Relaxed point defects in GeLu7Nb7WO32 (P2)

Each is one defect in a periodic cell, named by the atoms that it adds and removes. Nearby atoms may have rearranged, and its site needn't be the most stable one. Unless it was free, the lattice is the bulk crystal's, which may come from another functional.

One Nb vacancy (Ge2Lu14Nb13O64W2, net moment 1 μB), relaxed in r2SCAN:
95
Lattice="-6.6963 0 7.5143 -0.6245 0 -15.0286 -0.6245 -10.8702 -15.0286" pbc="T T T"
O -1.236 -10.371 -28.844
O -4.652 -10.324 -24.342
O -3.006 -8.658 -22.92
Ge -1.103 -8.902 -22.823
W -4.441 -9.843 -22.543
O -1.202 -7.848 -21.274
O -4.23 -10.324 -20.744
Nb -2.622 -6.527 -20.687
O -0.925 -10.657 -20.47
O -4.043 -7.629 -20.347
O -2.259 -5.865 -18.947
Nb -0.781 -9.759 -18.786
O -6.189 -7.993 -18.777
Lu -0.781 -4.068 -18.786
Lu -4.395 -9.321 -18.747
O -2.195 -8.583 -18.446
O -1.024 -2.394 -17.189
O -4.377 -7.616 -17.13
Nb -5.921 -6.623 -17.067
O -3.985 -5.008 -17.091
Lu -2.37 -6.83 -16.867
O -4.454 -10.334 -16.771
O -0.789 -5.149 -16.688
O -7.541 -7.554 -16.471
O -7.646 -10.371 -16.242
O -2.652 -8.69 -15.261
O -5.769 -5.832 -15.289
W -4.129 -9.766 -15.029
Lu -4.129 -4.013 -15.029
O -5.605 -8.69 -14.796
O -2.489 -5.832 -14.768
O -2.072 -3.124 -14.686
O -0.717 -7.554 -13.586
O -7.469 -5.149 -13.37
O -3.803 -10.334 -13.286
O -4.296 -2.335 -13.34
Lu -5.887 -6.83 -13.19
Lu -2.26 -1.186 -13.211
Nb -2.336 -6.623 -12.99
O -4.273 -5.008 -12.967
O -3.881 -7.616 -12.927
O -6.062 -8.583 -11.611
O -2.484 -2.923 -11.607
O -2.147 -5.472 -11.485
Nb -3.934 -4.04 -11.358
Lu -3.863 -9.321 -11.31
O -2.068 -7.993 -11.28
Lu -0.468 -3.78 -11.271
O -5.998 -5.865 -11.11
O -2.38 -0.181 -11.148
O -5.483 -3.101 -10.939
O -4.215 -7.629 -9.71
O -0.679 -2.041 -9.73
O -7.333 -10.657 -9.587
O -3.885 -4.976 -9.623
Lu -2.21 -6.621 -9.531
Nb -2.168 -0.979 -9.463
Nb -5.636 -6.527 -9.37
Lu -5.679 -1.372 -9.409
O -0.655 -4.904 -9.292
O -3.559 -2.208 -9.195
O -7.056 -7.848 -8.783
O -5.869 -3.091 -7.836
O -5.365 -5.75 -7.642
Nb -0.325 -4.21 -7.551
O -2.438 -0.401 -7.593
Nb -7.308 -4.21 -7.477
Lu -3.817 -3.92 -7.514
O -2.268 -5.75 -7.386
O -5.195 -0.401 -7.436
Ge -7.155 -8.902 -7.235
O -1.764 -3.091 -7.192
O -5.252 -8.658 -7.137
O -4.074 -2.208 -5.833
O -6.978 -4.904 -5.736
Lu -1.954 -1.372 -5.619
Nb -5.465 -0.979 -5.566
Lu -5.423 -6.621 -5.497
O -3.748 -4.976 -5.406
O -6.954 -2.041 -5.299
O -2.15 -3.101 -4.09
O -5.254 -0.181 -3.881
Nb -3.7 -4.04 -3.67
O -2.138 -0.353 -3.607
O -5.486 -5.472 -3.543
O -5.149 -2.923 -3.421
Nb -1.841 -1.234 -1.959
Lu -5.373 -1.186 -1.817
O -3.338 -2.335 -1.689
O -5.561 -3.124 -0.342
O -2.077 -0.462 -0.242
O -4.932 -0.462 0.242
Nb -5.167 -1.234 1.959
O -6.609 -2.394 2.16
O -4.87 -0.353 3.607
